Relaxed crystal structures

CdSe2 (Pa-3), relaxed in r2SCANh:
{"group": "Pa-3", "cell": {"a": 6.664}, "sites": [["Cd", "4a", 0, 0, 0], ["Se", "8c", 0.3978, 0.3978, 0.3978]]}

CdSe2 (P-421m), relaxed in r2SCAN+rVV10:
{"group": "P-42_1m", "cell": {"a": 5.873, "c": 4.429}, "sites": [["Cd", "2a", 0, 0, 0], ["Se", "4e", 0.1436, 0.6436, 0.3261]]}

CdSe2 (Pbca), relaxed in r2SCAN+rVV10:
{"group": "Pbca", "cell": {"a": 6.648, "b": 6.654, "c": 13.392}, "sites": [["Cd", "8c", 0.0083, 0.191, 0.1294], ["Se", "8c", 0.8945, 0.583, 0.1746], ["Se", "8c", 0.1018, 0.7929, 0.0755]]}
